Relaxed point defects in NC2Ta3 (Immm)

Each is one defect in a periodic cell, named by the atoms that it adds and removes. Nearby atoms may have rearranged, and its site needn't be the most stable one. Unless it was free, the lattice is the bulk crystal's, which may come from another functional.

One interstitial H atom (C16HN8Ta24), relaxed in r2SCAN with the lattice free:
49
Lattice="12.6775 0 0 -19.0162 0 -4.43 -19.0162 9.4543 0" pbc="T T T"
N -15.846 0.001 -4.427
N -12.676 0.005 -4.427
N -9.507 0.001 -4.427
Ta -14.271 1.677 -4.425
Ta -11.082 1.677 -4.425
C -12.676 3.138 -4.387
C -19.015 3.183 -4.424
Ta -20.608 4.728 -4.42
Ta -17.422 4.728 -4.42
C -25.354 6.318 -4.387
C -19.015 6.272 -4.424
Ta -26.948 7.778 -4.425
Ta -23.759 7.778 -4.425
N -25.354 9.451 -4.427
N -17.175 4.728 -2.275
N -8.178 4.728 -2.275
Ta -3.168 0.001 -2.207
Ta 0.001 0.023 -2.208
Ta 3.171 0.001 -2.207
C -11.101 1.526 -2.211
C -1.574 1.526 -2.211
C -7.902 1.568 -2.212
C -4.773 1.568 -2.212
Ta -12.676 3.038 -2.196
Ta -9.523 3.027 -2.23
Ta -3.153 3.027 -2.23
Ta -6.338 3.109 -2.204
N -14.222 4.728 -2.244
N -11.131 4.728 -2.244
Ta -19.015 6.347 -2.204
Ta -22.2 6.429 -2.23
Ta -15.83 6.429 -2.23
Ta -12.676 6.418 -2.196
C -23.779 7.929 -2.211
C -20.58 7.888 -2.212
C -17.45 7.888 -2.212
C -14.251 7.929 -2.211
Ta -25.354 9.433 -2.208
H -6.338 4.728 -1.402
Ta -1.59 1.69 -0.001
Ta 1.592 1.69 -0.001
C -3.172 3.183 -0.017
C 3.174 3.183 -0.017
Ta -7.938 4.728 -0.012
Ta -4.737 4.728 -0.012
C -9.503 6.273 -0.017
C -3.172 6.273 -0.017
Ta -14.267 7.765 -0.001
Ta -11.085 7.765 -0.001
